Relaxed structures from a DFT study of an adlayer of ZrCp on Si-terminated ZrSi2(021) (axes c < a < b)

They can include metastable forms and reference structures, such as a clean host or a free molecule. Learned potentials proposed many of the starting structures, and made any amorphous part.

A slab (C15H15Si60Zr33), relaxed in rev-vdW-DF2 with the first 50 atoms held:
123
Lattice="12.395 0 0 -1.3933 12.3164 0 0 0 30" pbc="T T F"
Si 7.082 2.377 6
Si 4.324 4.841 6
Si 1.566 7.304 6
Si 11.204 9.767 6
Si 8.446 12.23 6
Si 2.045 2.289 6.352
Si 11.682 4.753 6.352
Si 8.925 7.216 6.352
Si 6.167 9.679 6.352
Si 3.409 12.143 6.352
Zr 0.223 0.25 7.045
Zr 9.861 2.713 7.045
Zr 7.103 5.177 7.045
Zr 4.345 7.64 7.045
Zr 1.588 10.103 7.045
Zr 7.454 0.019 7.301
Zr 4.696 2.482 7.301
Zr 1.939 4.946 7.301
Zr -0.819 7.409 7.301
Zr 8.818 9.872 7.301
Si 2.875 0.443 7.994
Si 0.117 2.906 7.994
Si 9.754 5.369 7.994
Si 6.997 7.833 7.994
Si 4.239 10.296 7.994
Si 10.233 0.355 8.345
Si 7.476 2.818 8.345
Si 4.718 5.282 8.345
Si 1.96 7.745 8.345
Si -0.797 10.208 8.345
Si 5.992 1.158 9.291
Si 3.235 3.621 9.291
Si 0.477 6.085 9.291
Si 10.114 8.548 9.291
Si 7.357 11.011 9.291
Si 0.956 1.07 9.642
Si 10.593 3.533 9.642
Si 7.835 5.997 9.642
Si 5.078 8.46 9.642
Si 2.32 10.923 9.642
Zr 8.771 1.494 10.335
Zr 6.014 3.957 10.335
Zr 3.256 6.421 10.335
Zr 0.499 8.884 10.335
Zr 10.136 11.347 10.335
Zr 3.607 1.263 10.591
Zr 0.849 3.726 10.591
Zr 10.487 6.189 10.591
Zr 7.729 8.653 10.591
Zr 4.971 11.116 10.591
Si 11.421 1.699 11.25
Si 5.921 6.613 11.248
Si 8.663 4.148 11.26
Si 3.144 9.093 11.254
Si 0.408 11.537 11.255
Si 6.399 1.615 11.673
Si 3.653 4.088 11.66
Si 0.881 6.55 11.677
Si 10.532 9.001 11.677
Si 7.776 11.483 11.662
Si 2.211 2.462 12.581
Si 11.829 4.905 12.601
Si 9.06 7.377 12.6
Si 6.322 9.869 12.58
Si 3.555 12.307 12.619
Si 9.505 2.306 12.955
Si 6.735 4.78 12.958
Si 3.957 7.233 12.965
Si 1.199 9.671 12.988
Si 10.868 12.133 12.964
Zr 7.653 0.242 13.699
Zr 4.889 2.708 13.702
Zr 9.433 5.008 13.745
Zr 2.114 5.147 13.668
Zr -0.649 7.599 13.73
Zr 9 10.067 13.668
Zr 2.5 0.124 13.775
Zr -0.159 2.495 13.754
Zr 6.618 7.517 13.751
Zr 3.965 9.888 13.773
Si 10.391 0.435 14.456
Si 4.784 5.446 14.458
Si 2.123 7.806 14.559
Si -0.754 10.38 14.575
Si 7.495 2.864 14.696
Si 2.349 2.636 14.932
Si 6.478 10.03 14.927
Si 5.025 0.076 15.005
Si -0.478 5.002 14.99
Si 9.145 7.473 14.988
Zr 9.922 2.649 15.845
Zr 1.591 10.091 15.806
Zr 7.049 5.287 15.854
H -0.077 1.051 17.24
H 4.692 7.064 17.166
C 5.562 6.516 17.521
H 7.173 8.063 17.464
H 8.469 12.278 17.538
C 11.425 1.571 17.579
C 10.127 1 17.72
C 6.869 7.04 17.673
C 11.338 2.942 17.923
H -0.235 3.655 17.909
H 4.744 4.461 17.879
C 5.59 5.144 17.898
H 1.741 7.755 17.926
C 1.689 8.841 17.957
H -0.52 9.233 17.991
H 3.849 9.456 17.953
C 0.497 9.619 17.998
C 2.797 9.734 17.976
C 0.87 10.991 18.049
C 2.287 11.06 18.035
C 7.714 5.995 18.147
H 0.189 11.838 18.087
H 2.88 11.972 18.062
C 9.239 2.023 18.151
C 9.991 3.23 18.274
C 6.916 4.823 18.296
H 8.18 1.891 18.358
H 8.77 6.103 18.381
H 9.62 4.191 18.613
H 7.247 3.858 18.667

A slab (C20H20Si60Zr34), relaxed in rev-vdW-DF2 with the first 50 atoms held:
134
Lattice="12.395 0 0 -1.3933 12.3164 0 0 0 30" pbc="T T F"
Si 7.082 2.377 6
Si 4.324 4.841 6
Si 1.566 7.304 6
Si 11.204 9.767 6
Si 8.446 12.23 6
Si 2.045 2.289 6.352
Si 11.682 4.753 6.352
Si 8.925 7.216 6.352
Si 6.167 9.679 6.352
Si 3.409 12.143 6.352
Zr 0.223 0.25 7.045
Zr 9.861 2.713 7.045
Zr 7.103 5.177 7.045
Zr 4.345 7.64 7.045
Zr 1.588 10.103 7.045
Zr 7.454 0.019 7.301
Zr 4.696 2.482 7.301
Zr 1.939 4.946 7.301
Zr -0.819 7.409 7.301
Zr 8.818 9.872 7.301
Si 2.875 0.443 7.994
Si 0.117 2.906 7.994
Si 9.754 5.369 7.994
Si 6.997 7.833 7.994
Si 4.239 10.296 7.994
Si 10.233 0.355 8.345
Si 7.476 2.818 8.345
Si 4.718 5.282 8.345
Si 1.96 7.745 8.345
Si -0.797 10.208 8.345
Si 5.992 1.158 9.291
Si 3.235 3.621 9.291
Si 0.477 6.085 9.291
Si 10.114 8.548 9.291
Si 7.357 11.011 9.291
Si 0.956 1.07 9.642
Si 10.593 3.533 9.642
Si 7.835 5.997 9.642
Si 5.078 8.46 9.642
Si 2.32 10.923 9.642
Zr 8.771 1.494 10.335
Zr 6.014 3.957 10.335
Zr 3.256 6.421 10.335
Zr 0.499 8.884 10.335
Zr 10.136 11.347 10.335
Zr 3.607 1.263 10.591
Zr 0.849 3.726 10.591
Zr 10.487 6.189 10.591
Zr 7.729 8.653 10.591
Zr 4.971 11.116 10.591
Si 3.149 9.092 11.23
Si 11.432 1.688 11.256
Si 8.66 4.162 11.26
Si 5.926 6.609 11.251
Si 0.391 11.544 11.261
Si 6.391 1.617 11.677
Si 3.643 4.066 11.671
Si 0.898 6.56 11.663
Si 10.515 8.994 11.665
Si 7.775 11.47 11.661
Si 2.167 2.438 12.588
Si -0.559 4.946 12.577
Si 9.063 7.371 12.621
Si 6.315 9.837 12.58
Si 3.563 12.292 12.631
Si 3.988 7.196 12.949
Si 9.472 2.289 12.984
Si 6.713 4.733 12.99
Si 1.214 9.698 12.959
Si 10.846 12.167 12.993
Zr 7.642 0.225 13.644
Zr 4.858 2.689 13.706
Zr 2.116 5.13 13.66
Zr -0.63 7.639 13.694
Zr 3.943 9.861 13.726
Zr 9.039 10.09 13.691
Zr 2.558 0.075 13.75
Zr -0.267 2.604 13.761
Zr 9.482 4.953 13.776
Zr 6.619 7.5 13.772
Si 2.131 7.816 14.411
Si 10.313 0.515 14.521
Si 7.614 2.88 14.566
Si 4.763 5.454 14.56
Si -0.738 10.293 14.676
Si -0.395 5.125 14.919
Si 2.27 2.547 14.966
Si 9.14 7.455 15.006
Si 6.554 10.028 14.95
Si 4.944 0.071 15.118
Zr 7.115 5.199 15.801
Zr 0.258 0.435 15.869
Zr 1.682 9.956 15.886
Zr 4.803 10.778 16.749
H 7.963 1.07 16.89
H 11.605 3.174 17.201
H 2.637 7.147 17.152
H 7.901 11.098 17.434
H 0.02 7.695 17.469
C 2.215 8.089 17.494
C 7.66 0.305 17.604
C 11.987 2.22 17.555
H 10.137 0.982 17.739
C 0.845 8.366 17.698
C 11.215 1.059 17.823
C 0.949 1.914 17.846
H 1.789 2.601 17.769
H 9.382 5.844 17.937
C 7.227 6.486 17.947
H 7.296 7.57 17.887
C 2.972 9.247 17.886
C 6.958 11.409 17.88
C 7.807 4.258 18.04
C 8.329 5.575 17.966
C 6.03 5.723 18.008
H 5.016 6.114 18.003
H 8.39 3.34 18.072
H 5.692 3.512 18.089
C 6.388 4.347 18.059
H 4.026 9.156 18.211
C 0.73 9.687 18.209
C 12.094 0.032 18.271
C 1.018 0.568 18.282
C 6.479 0.336 18.398
H 5.746 1.139 18.419
H -0.203 10.184 18.448
C 2.028 10.229 18.369
H 1.925 0.057 18.583
H 10.399 11.349 18.578
C 6.201 10.684 18.838
H 2.275 11.194 18.801
C 5.049 11.459 19.163
H 6.471 9.723 19.274
H 4.287 11.183 19.889

A slab (C20H20Si60Zr34), relaxed in rev-vdW-DF2 with the first 50 atoms held:
134
Lattice="12.395 0 0 -1.3933 12.3164 0 0 0 30" pbc="T T F"
Si 7.082 2.377 6
Si 4.324 4.841 6
Si 1.566 7.304 6
Si 11.204 9.767 6
Si 8.446 12.23 6
Si 2.045 2.289 6.352
Si 11.682 4.753 6.352
Si 8.925 7.216 6.352
Si 6.167 9.679 6.352
Si 3.409 12.143 6.352
Zr 0.223 0.25 7.045
Zr 9.861 2.713 7.045
Zr 7.103 5.177 7.045
Zr 4.345 7.64 7.045
Zr 1.588 10.103 7.045
Zr 7.454 0.019 7.301
Zr 4.696 2.482 7.301
Zr 1.939 4.946 7.301
Zr -0.819 7.409 7.301
Zr 8.818 9.872 7.301
Si 2.875 0.443 7.994
Si 0.117 2.906 7.994
Si 9.754 5.369 7.994
Si 6.997 7.833 7.994
Si 4.239 10.296 7.994
Si 10.233 0.355 8.345
Si 7.476 2.818 8.345
Si 4.718 5.282 8.345
Si 1.96 7.745 8.345
Si -0.797 10.208 8.345
Si 5.992 1.158 9.291
Si 3.235 3.621 9.291
Si 0.477 6.085 9.291
Si 10.114 8.548 9.291
Si 7.357 11.011 9.291
Si 0.956 1.07 9.642
Si 10.593 3.533 9.642
Si 7.835 5.997 9.642
Si 5.078 8.46 9.642
Si 2.32 10.923 9.642
Zr 8.771 1.494 10.335
Zr 6.014 3.957 10.335
Zr 3.256 6.421 10.335
Zr 0.499 8.884 10.335
Zr 10.136 11.347 10.335
Zr 3.607 1.263 10.591
Zr 0.849 3.726 10.591
Zr 10.487 6.189 10.591
Zr 7.729 8.653 10.591
Zr 4.971 11.116 10.591
Si 11.426 1.696 11.235
Si 5.915 6.618 11.238
Si 8.668 4.155 11.252
Si 3.143 9.092 11.255
Si 0.408 11.536 11.254
Si 6.399 1.614 11.669
Si 3.655 4.098 11.662
Si 0.865 6.538 11.68
Si 10.52 8.986 11.68
Si 7.783 11.482 11.662
Si 2.219 2.475 12.581
Si 11.813 4.897 12.632
Si 9.055 7.366 12.637
Si 6.33 9.872 12.582
Si 3.551 12.301 12.588
Si 9.5 2.29 12.957
Si 6.723 4.772 12.955
Si 3.934 7.24 12.989
Si 1.192 9.66 13.026
Si 10.872 12.118 12.983
Zr 7.649 0.239 13.693
Zr -0.155 2.476 13.73
Zr 4.892 2.702 13.695
Zr 9.405 4.982 13.74
Zr 2.115 5.157 13.666
Zr 6.6 7.514 13.732
Zr -0.649 7.598 13.73
Zr 9.009 10.075 13.668
Zr 2.502 0.14 13.767
Zr 3.977 9.892 13.771
Si 10.394 0.447 14.449
Si 4.787 5.449 14.443
Si 2.116 7.851 14.611
Si -0.712 10.386 14.595
Si 7.508 2.856 14.653
Si 2.354 2.647 14.93
Si 6.485 10.028 14.93
Si 5.023 0.072 14.956
Si -0.477 4.858 15.094
Si 9.016 7.474 15.103
Zr 9.955 2.688 15.843
Zr 7.061 5.275 15.84
Zr 1.717 10.266 15.858
H -0.34 8.389 16.565
Zr 10.227 5.889 16.864
H 12.142 0.75 17.217
H 4.757 7.143 17.158
C -0.665 7.76 17.393
H 0.938 6.201 17.496
C 5.534 6.473 17.523
H 8.171 12.301 17.484
H 4.97 0.056 17.618
C 11.324 1.378 17.565
H 4.487 4.486 17.563
C 9.957 0.977 17.692
C 5.393 5.064 17.73
H 2.306 0.393 17.796
C 6.853 6.837 17.845
H 7.269 7.841 17.785
C 2.846 11.583 17.783
C 11.423 2.73 17.941
C 0.007 6.608 17.887
H 4.128 9.756 17.929
C 1.443 11.765 17.903
H -0.057 3.319 17.95
C 3.139 10.208 17.973
C 9.207 2.091 18.127
H 9.873 8.816 18.067
C 6.634 4.556 18.171
C 7.569 5.65 18.22
C 10.571 7.99 18.187
C 1.916 9.532 18.226
C 0.862 10.499 18.181
H 8.146 2.082 18.349
C 10.108 3.207 18.266
H 1.804 8.474 18.441
H -0.192 10.304 18.355
H 6.828 3.529 18.459
H 9.887 4.112 18.833
H 8.506 5.641 18.779
C 11.647 6.11 18.977
C 10.522 6.967 19.166
H -0.503 5.241 19.584
H 9.78 6.879 19.958

A slab (C20H20Si60Zr34), relaxed in rev-vdW-DF2 with the first 50 atoms held:
134
Lattice="12.395 0 0 -1.3933 12.3164 0 0 0 30" pbc="T T F"
Si 7.082 2.377 6
Si 4.324 4.841 6
Si 1.566 7.304 6
Si 11.204 9.767 6
Si 8.446 12.23 6
Si 2.045 2.289 6.352
Si 11.682 4.753 6.352
Si 8.925 7.216 6.352
Si 6.167 9.679 6.352
Si 3.409 12.143 6.352
Zr 0.223 0.25 7.045
Zr 9.861 2.713 7.045
Zr 7.103 5.177 7.045
Zr 4.345 7.64 7.045
Zr 1.588 10.103 7.045
Zr 7.454 0.019 7.301
Zr 4.696 2.482 7.301
Zr 1.939 4.946 7.301
Zr -0.819 7.409 7.301
Zr 8.818 9.872 7.301
Si 2.875 0.443 7.994
Si 0.117 2.906 7.994
Si 9.754 5.369 7.994
Si 6.997 7.833 7.994
Si 4.239 10.296 7.994
Si 10.233 0.355 8.345
Si 7.476 2.818 8.345
Si 4.718 5.282 8.345
Si 1.96 7.745 8.345
Si -0.797 10.208 8.345
Si 5.992 1.158 9.291
Si 3.235 3.621 9.291
Si 0.477 6.085 9.291
Si 10.114 8.548 9.291
Si 7.357 11.011 9.291
Si 0.956 1.07 9.642
Si 10.593 3.533 9.642
Si 7.835 5.997 9.642
Si 5.078 8.46 9.642
Si 2.32 10.923 9.642
Zr 8.771 1.494 10.335
Zr 6.014 3.957 10.335
Zr 3.256 6.421 10.335
Zr 0.499 8.884 10.335
Zr 10.136 11.347 10.335
Zr 3.607 1.263 10.591
Zr 0.849 3.726 10.591
Zr 10.487 6.189 10.591
Zr 7.729 8.653 10.591
Zr 4.971 11.116 10.591
Si 3.149 9.092 11.23
Si 11.431 1.689 11.255
Si 8.66 4.162 11.259
Si 5.926 6.609 11.251
Si 0.39 11.544 11.261
Si 6.39 1.617 11.677
Si 3.643 4.066 11.671
Si 0.899 6.561 11.664
Si 10.515 8.995 11.665
Si 7.774 11.47 11.661
Si 2.167 2.438 12.588
Si -0.559 4.946 12.576
Si 9.062 7.371 12.621
Si 6.314 9.836 12.582
Si 3.561 12.291 12.631
Si 3.987 7.196 12.95
Si 9.471 2.29 12.982
Si 6.713 4.733 12.989
Si 1.213 9.698 12.959
Si 10.844 12.168 12.992
Zr 7.641 0.225 13.643
Zr 4.858 2.689 13.705
Zr 2.116 5.131 13.661
Zr -0.632 7.64 13.693
Zr 3.941 9.86 13.726
Zr 9.037 10.091 13.691
Zr 2.555 0.076 13.751
Zr -0.268 2.605 13.76
Zr 9.482 4.953 13.775
Zr 6.618 7.5 13.773
Si 2.132 7.815 14.417
Si 10.31 0.515 14.52
Si 7.615 2.877 14.563
Si 4.763 5.454 14.561
Si -0.746 10.298 14.674
Si -0.396 5.128 14.917
Si 2.268 2.549 14.968
Si 9.14 7.456 15.006
Si 6.55 10.029 14.953
Si 4.945 0.073 15.116
Zr 7.116 5.194 15.8
Zr 0.25 0.444 15.873
Zr 1.669 9.96 15.88
Zr 4.79 10.773 16.75
H 7.832 1.138 16.945
H 11.62 3.212 17.161
H 2.588 7.158 17.177
H 7.878 11.209 17.388
C 11.977 2.254 17.53
H -0.027 7.732 17.47
C 2.172 8.107 17.507
C 7.577 0.336 17.638
H 10.101 1.055 17.689
C 0.803 8.397 17.698
C 11.178 1.111 17.796
H 1.782 2.595 17.784
C 0.927 1.926 17.851
H 9.339 5.998 17.939
H 7.121 7.551 17.899
C 2.936 9.262 17.894
C 6.934 11.465 17.863
C 6.476 4.263 18.05
C 7.897 4.29 18.032
C 6.007 5.606 18.009
C 8.31 5.646 17.968
H 4.964 5.914 18.009
C 7.139 6.464 17.953
H 5.852 3.373 18.073
H 8.554 3.423 18.055
H 3.987 9.166 18.225
C 0.696 9.723 18.198
C 12.028 0.073 18.271
C 0.962 0.584 18.302
H -0.236 10.229 18.423
C 1.996 10.256 18.363
C 6.412 0.288 18.455
H 5.643 1.054 18.515
H 1.852 0.06 18.632
H 10.31 11.398 18.582
C 6.229 10.677 18.811
H 2.249 11.225 18.785
H 6.551 9.717 19.213
C 5.052 11.388 19.184
H 4.315 11.056 19.912

A slab (C20H20Si60Zr34), relaxed in rev-vdW-DF2 with the first 50 atoms held:
134
Lattice="12.395 0 0 -1.3933 12.3164 0 0 0 30" pbc="T T F"
Si 7.082 2.377 6
Si 4.324 4.841 6
Si 1.566 7.304 6
Si 11.204 9.767 6
Si 8.446 12.23 6
Si 2.045 2.289 6.352
Si 11.682 4.753 6.352
Si 8.925 7.216 6.352
Si 6.167 9.679 6.352
Si 3.409 12.143 6.352
Zr 0.223 0.25 7.045
Zr 9.861 2.713 7.045
Zr 7.103 5.177 7.045
Zr 4.345 7.64 7.045
Zr 1.588 10.103 7.045
Zr 7.454 0.019 7.301
Zr 4.696 2.482 7.301
Zr 1.939 4.946 7.301
Zr -0.819 7.409 7.301
Zr 8.818 9.872 7.301
Si 2.875 0.443 7.994
Si 0.117 2.906 7.994
Si 9.754 5.369 7.994
Si 6.997 7.833 7.994
Si 4.239 10.296 7.994
Si 10.233 0.355 8.345
Si 7.476 2.818 8.345
Si 4.718 5.282 8.345
Si 1.96 7.745 8.345
Si -0.797 10.208 8.345
Si 5.992 1.158 9.291
Si 3.235 3.621 9.291
Si 0.477 6.085 9.291
Si 10.114 8.548 9.291
Si 7.357 11.011 9.291
Si 0.956 1.07 9.642
Si 10.593 3.533 9.642
Si 7.835 5.997 9.642
Si 5.078 8.46 9.642
Si 2.32 10.923 9.642
Zr 8.771 1.494 10.335
Zr 6.014 3.957 10.335
Zr 3.256 6.421 10.335
Zr 0.499 8.884 10.335
Zr 10.136 11.347 10.335
Zr 3.607 1.263 10.591
Zr 0.849 3.726 10.591
Zr 10.487 6.189 10.591
Zr 7.729 8.653 10.591
Zr 4.971 11.116 10.591
Si 3.149 9.092 11.23
Si 11.432 1.689 11.256
Si 8.66 4.162 11.259
Si 5.926 6.609 11.251
Si 0.39 11.545 11.261
Si 6.39 1.617 11.677
Si 3.643 4.066 11.671
Si 0.898 6.561 11.663
Si 10.515 8.995 11.665
Si 7.775 11.469 11.661
Si 2.167 2.438 12.588
Si -0.56 4.946 12.576
Si 9.062 7.371 12.621
Si 6.314 9.837 12.582
Si 3.561 12.291 12.63
Si 3.988 7.196 12.949
Si 9.472 2.289 12.983
Si 6.713 4.733 12.989
Si 1.213 9.699 12.958
Si 10.845 12.168 12.993
Zr 7.642 0.225 13.643
Zr 4.858 2.689 13.705
Zr 2.116 5.131 13.66
Zr -0.631 7.64 13.693
Zr 3.941 9.861 13.726
Zr 9.037 10.091 13.691
Zr 2.556 0.075 13.751
Zr -0.268 2.605 13.761
Zr 9.482 4.953 13.775
Zr 6.618 7.5 13.774
Si 2.131 7.816 14.411
Si 10.311 0.515 14.522
Si 7.615 2.877 14.563
Si 4.762 5.454 14.56
Si -0.743 10.296 14.675
Si -0.396 5.128 14.917
Si 2.268 2.548 14.968
Si 9.14 7.455 15.006
Si 6.55 10.03 14.954
Si 4.944 0.074 15.115
Zr 7.114 5.193 15.8
Zr 0.255 0.441 15.873
Zr 1.673 9.956 15.884
Zr 4.792 10.78 16.751
H 7.732 1.205 16.972
H 11.717 3.231 17.177
H 2.623 7.147 17.153
H 7.869 11.325 17.332
C 12.036 2.257 17.54
H 0.003 7.691 17.454
C 2.197 8.088 17.492
C 7.52 0.38 17.651
H 10.114 1.129 17.673
C 0.826 8.363 17.688
C 11.192 1.144 17.791
H 1.851 2.513 17.811
C 6.928 11.535 17.834
C 0.971 1.877 17.867
H 9.336 5.981 17.942
H 7.131 7.551 17.895
C 2.95 9.247 17.889
C 7.881 4.285 18.035
C 6.002 5.616 18.006
C 8.305 5.637 17.969
H 4.962 5.933 18.004
C 7.141 6.465 17.951
H 5.829 3.384 18.074
H 8.531 3.413 18.061
C 6.46 4.27 18.05
H 4.003 9.159 18.217
C 0.705 9.684 18.2
C 11.999 0.07 18.264
C 0.95 0.531 18.309
H -0.233 10.176 18.43
C 2.002 10.228 18.368
C 6.376 0.268 18.491
H 5.579 1.003 18.584
H 10.245 11.404 18.562
H 0.423 12.289 18.644
C 6.275 10.699 18.78
H 2.247 11.194 18.801
H 6.642 9.744 19.152
C 5.079 11.355 19.192
H 4.37 10.979 19.927

A slab (C25H25Si60Zr35), relaxed in rev-vdW-DF2 with the first 50 atoms held:
145
Lattice="12.395 0 0 -1.3933 12.3164 0 0 0 30" pbc="T T F"
Si 7.082 2.377 6
Si 4.324 4.841 6
Si 1.566 7.304 6
Si 11.204 9.767 6
Si 8.446 12.23 6
Si 2.045 2.289 6.352
Si 11.682 4.753 6.352
Si 8.925 7.216 6.352
Si 6.167 9.679 6.352
Si 3.409 12.143 6.352
Zr 0.223 0.25 7.045
Zr 9.861 2.713 7.045
Zr 7.103 5.177 7.045
Zr 4.345 7.64 7.045
Zr 1.588 10.103 7.045
Zr 7.454 0.019 7.301
Zr 4.696 2.482 7.301
Zr 1.939 4.946 7.301
Zr -0.819 7.409 7.301
Zr 8.818 9.872 7.301
Si 2.875 0.443 7.994
Si 0.117 2.906 7.994
Si 9.754 5.369 7.994
Si 6.997 7.833 7.994
Si 4.239 10.296 7.994
Si 10.233 0.355 8.345
Si 7.476 2.818 8.345
Si 4.718 5.282 8.345
Si 1.96 7.745 8.345
Si -0.797 10.208 8.345
Si 5.992 1.158 9.291
Si 3.235 3.621 9.291
Si 0.477 6.085 9.291
Si 10.114 8.548 9.291
Si 7.357 11.011 9.291
Si 0.956 1.07 9.642
Si 10.593 3.533 9.642
Si 7.835 5.997 9.642
Si 5.078 8.46 9.642
Si 2.32 10.923 9.642
Zr 8.771 1.494 10.335
Zr 6.014 3.957 10.335
Zr 3.256 6.421 10.335
Zr 0.499 8.884 10.335
Zr 10.136 11.347 10.335
Zr 3.607 1.263 10.591
Zr 0.849 3.726 10.591
Zr 10.487 6.189 10.591
Zr 7.729 8.653 10.591
Zr 4.971 11.116 10.591
Si 11.42 1.693 11.233
Si 5.918 6.617 11.238
Si 8.668 4.153 11.251
Si 3.147 9.094 11.255
Si 0.407 11.535 11.25
Si 6.389 1.609 11.664
Si 3.636 4.082 11.654
Si 0.862 6.531 11.675
Si 10.524 8.987 11.684
Si 7.785 11.489 11.664
Si 2.185 2.423 12.562
Si 11.817 4.887 12.637
Si 9.05 7.357 12.611
Si 6.33 9.881 12.578
Si 3.544 12.31 12.639
Si 9.486 2.289 12.963
Si 6.712 4.771 12.979
Si 3.956 7.231 12.989
Si 1.198 9.65 13.021
Si 10.855 12.092 13.007
Zr 7.657 0.259 13.672
Zr -0.192 2.455 13.719
Zr 4.882 2.717 13.66
Zr 9.408 4.986 13.737
Zr 2.119 5.163 13.654
Zr 6.606 7.53 13.734
Zr -0.641 7.59 13.723
Zr 9.001 10.065 13.671
Zr 2.481 0.089 13.759
Zr 3.977 9.903 13.766
Si 10.387 0.446 14.479
Si 4.808 5.452 14.468
Si 2.137 7.845 14.549
Si 7.471 2.912 14.646
Si -0.707 10.356 14.627
Si 2.317 2.696 14.91
Si 6.492 10.063 14.916
Si 9.063 7.479 15.04
Si 5.07 0.076 15.081
Si -0.48 4.806 15.112
Zr 9.894 2.719 15.843
Zr 7.126 5.426 15.899
Zr 1.743 10.187 15.882
H 0.21 7.767 16.433
H 4.869 3.681 16.65
Zr 3.269 1.072 16.751
H 5.557 8.042 16.788
Zr 10.228 5.876 16.863
C 6.045 7.236 17.327
C -0.393 7.448 17.28
H 10.39 8.995 17.347
H 11.445 0.391 17.457
C 4.402 3.124 17.457
H 2.36 4.033 17.54
H 4.418 5.723 17.546
H 4.325 9.274 17.647
H 8.761 0.328 17.653
C 10.812 1.237 17.718
C 5.46 5.986 17.69
H 8.064 8.079 17.671
C 9.385 1.204 17.823
C 7.383 7.239 17.765
C 10.84 8.101 17.777
C 3.336 9.674 17.835
H -0.117 2.903 17.946
C 3.071 3.301 17.92
C 11.248 2.551 17.969
H 0.772 5.69 18.04
H 2.068 7.847 17.999
C 2.138 8.929 18.013
C 3.04 11.039 18.014
H 3.79 11.823 18.013
H 6.026 1.72 18.08
C 8.937 2.504 18.132
C -0.08 6.358 18.141
C 5.007 2.08 18.203
C 10.085 3.372 18.193
C 1.08 9.844 18.25
C 1.627 11.163 18.234
H 7.909 2.813 18.289
C 6.458 5.194 18.308
C 7.668 5.958 18.337
H 0.049 9.609 18.478
H 10.107 4.324 18.734
H 1.08 12.017 18.651
H 6.314 4.218 18.757
C 2.84 2.347 18.944
C 10.426 7.404 18.936
H 8.525 5.702 18.958
C 4.04 1.606 19.129
C 11.333 6.329 19.161
H 1.915 2.216 19.505
H 9.569 7.652 19.559
H 4.186 0.807 19.852
H 11.298 5.631 19.996

A slab (C25H25Si60Zr35), relaxed in rev-vdW-DF2 with the first 50 atoms held:
145
Lattice="12.395 0 0 -1.3933 12.3164 0 0 0 30" pbc="T T F"
Si 7.082 2.377 6
Si 4.324 4.841 6
Si 1.566 7.304 6
Si 11.204 9.767 6
Si 8.446 12.23 6
Si 2.045 2.289 6.352
Si 11.682 4.753 6.352
Si 8.925 7.216 6.352
Si 6.167 9.679 6.352
Si 3.409 12.143 6.352
Zr 0.223 0.25 7.045
Zr 9.861 2.713 7.045
Zr 7.103 5.177 7.045
Zr 4.345 7.64 7.045
Zr 1.588 10.103 7.045
Zr 7.454 0.019 7.301
Zr 4.696 2.482 7.301
Zr 1.939 4.946 7.301
Zr -0.819 7.409 7.301
Zr 8.818 9.872 7.301
Si 2.875 0.443 7.994
Si 0.117 2.906 7.994
Si 9.754 5.369 7.994
Si 6.997 7.833 7.994
Si 4.239 10.296 7.994
Si 10.233 0.355 8.345
Si 7.476 2.818 8.345
Si 4.718 5.282 8.345
Si 1.96 7.745 8.345
Si -0.797 10.208 8.345
Si 5.992 1.158 9.291
Si 3.235 3.621 9.291
Si 0.477 6.085 9.291
Si 10.114 8.548 9.291
Si 7.357 11.011 9.291
Si 0.956 1.07 9.642
Si 10.593 3.533 9.642
Si 7.835 5.997 9.642
Si 5.078 8.46 9.642
Si 2.32 10.923 9.642
Zr 8.771 1.494 10.335
Zr 6.014 3.957 10.335
Zr 3.256 6.421 10.335
Zr 0.499 8.884 10.335
Zr 10.136 11.347 10.335
Zr 3.607 1.263 10.591
Zr 0.849 3.726 10.591
Zr 10.487 6.189 10.591
Zr 7.729 8.653 10.591
Zr 4.971 11.116 10.591
Si 11.427 1.688 11.238
Si 3.149 9.092 11.229
Si 8.657 4.165 11.26
Si 5.921 6.611 11.258
Si 0.401 11.545 11.255
Si 6.385 1.612 11.677
Si 3.641 4.055 11.679
Si 0.901 6.557 11.659
Si 10.511 8.991 11.659
Si 7.762 11.471 11.662
Si 2.17 2.42 12.614
Si -0.549 4.948 12.58
Si 9.055 7.359 12.595
Si 6.293 9.836 12.573
Si 3.558 12.294 12.639
Si 9.447 2.298 12.992
Si 6.715 4.718 13.039
Si 3.996 7.188 12.985
Si 1.193 9.688 12.983
Si 10.851 12.157 12.96
Zr 7.629 0.225 13.663
Zr -0.28 2.595 13.729
Zr 4.871 2.681 13.722
Zr 2.128 5.151 13.661
Zr -0.642 7.626 13.679
Zr 3.924 9.868 13.736
Zr 9.031 10.082 13.677
Zr 2.56 0.046 13.76
Zr 9.491 4.951 13.775
Zr 6.631 7.499 13.779
Si 2.11 7.861 14.417
Si 10.31 0.503 14.455
Si 7.623 2.901 14.616
Si 4.821 5.474 14.614
Si -0.75 10.271 14.636
Si -0.379 5.111 14.923
Si 6.532 10.03 14.924
Si 2.158 2.563 15.034
Si 9.142 7.454 14.967
Si 3.651 12.313 15.159
Zr 0.215 0.413 15.829
Zr 7.293 5.272 15.898
Zr 1.645 10.04 15.951
H 5.188 3.478 16.549
Zr 4.766 10.522 16.828
Zr 3.281 1.038 16.891
H 10.804 2.796 16.997
H 2.003 7.034 17.018
H 7.937 10.618 17.245
H 10.155 5.548 17.34
H 9.881 0.297 17.372
C 11.359 1.96 17.417
C 4.693 2.992 17.389
C 1.803 8.029 17.404
H 2.797 4.163 17.545
H -0.43 8.107 17.472
C 10.881 0.629 17.596
C 9.116 5.496 17.657
H 8.507 7.652 17.698
C 0.528 8.572 17.695
H 7.973 0.582 17.829
C 8.238 6.608 17.837
C 0.293 2.005 17.865
H 0.902 2.901 17.874
C 3.424 3.354 17.915
C 2.803 8.964 17.853
C 7.051 10.705 17.868
H 6.192 1.485 18.001
H 8.789 3.304 17.984
C 8.399 4.319 17.995
H 3.837 8.647 18.049
C 10.535 12.153 18.12
C 5.223 1.934 18.166
C 6.346 11.899 18.189
C 0.686 0.686 18.272
C 6.982 6.107 18.278
C 0.72 9.834 18.319
C 7.092 4.702 18.392
H 10.45 11.104 18.393
H 6.085 6.678 18.502
H 6.726 8.596 18.512
C 6.417 9.633 18.549
C 2.109 10.073 18.464
H 6.309 4.04 18.741
H -0.065 10.486 18.678
H 1.569 0.427 18.864
C 3.166 2.502 19.014
H 2.556 10.883 19.034
C 5.3 11.559 19.093
C 4.264 1.611 19.165
C 5.35 10.165 19.317
H 2.283 2.522 19.648
H 4.628 12.252 19.58
H 4.348 0.866 19.952
H 4.69 9.602 19.973
